Relaxed point defects in W3Mo4 (I4/mmm)

Each is one defect in a periodic cell, named by the atoms that it adds and removes. Nearby atoms may have rearranged, and its site needn't be the most stable one. Unless it was free, the lattice is the bulk crystal's, which may come from another functional.

One interstitial H atom (HMo36W27), relaxed in r2SCAN with the lattice free:
64
Lattice="-9.4804 0 0 0 -9.4802 0 4.7402 4.7401 11.066" pbc="T T T"
Mo -7.846 -1.581 1.527
Mo -1.636 -1.581 1.527
Mo -7.897 -7.899 1.56
Mo -4.741 -7.901 1.563
Mo -1.584 -7.899 1.56
Mo -7.897 -4.743 1.56
Mo -4.741 -4.741 1.563
Mo -1.584 -4.743 1.56
Mo -4.741 -1.581 1.557
H 0 -1.581 2.352
Mo -6.321 -6.321 3.141
Mo -3.16 -6.321 3.141
Mo 0 -6.321 3.145
Mo -6.319 -3.165 3.142
Mo -3.163 -3.165 3.142
Mo -6.319 0.003 3.142
Mo -3.163 0.003 3.142
Mo 0 -3.216 3.175
Mo 0 0.054 3.175
W -4.741 -4.742 4.723
W -1.586 -4.748 4.73
W 1.585 -4.748 4.73
W -4.741 -1.581 4.719
W -1.59 -1.581 4.733
W 1.589 -1.581 4.733
W -4.741 1.58 4.723
W -1.586 1.585 4.73
W 1.585 1.585 4.73
W -6.318 -6.321 6.312
W -3.163 -6.321 6.312
W 0 -6.321 6.315
W -6.319 -3.162 6.311
W -3.162 -3.162 6.311
W 0 -3.162 6.316
W -6.319 0 6.311
W -3.162 0 6.311
W 0 0 6.316
Mo -4.741 -4.74 7.893
Mo -1.583 -4.739 7.892
Mo 1.582 -4.739 7.892
Mo -4.741 -1.581 7.892
Mo -1.581 -1.581 7.891
Mo 1.581 -1.581 7.891
Mo -4.741 1.578 7.893
Mo -1.583 1.577 7.892
Mo 1.582 1.577 7.892
Mo -3.16 -3.16 9.468
Mo 0 -3.159 9.467
Mo 3.159 -3.16 9.468
Mo -3.16 -0.003 9.468
Mo 0 -0.003 9.467
Mo 3.159 -0.003 9.468
Mo -3.159 3.159 9.463
Mo 0 3.159 9.464
Mo 3.158 3.159 9.463
W -4.741 -4.731 11.036
W -1.574 -4.735 11.04
W 1.573 -4.735 11.04
W -1.579 -1.581 11.048
W 1.579 -1.581 11.048
W -4.741 1.569 11.036
W -1.574 1.573 11.04
W 1.573 1.573 11.04
W -4.741 -1.581 11.051
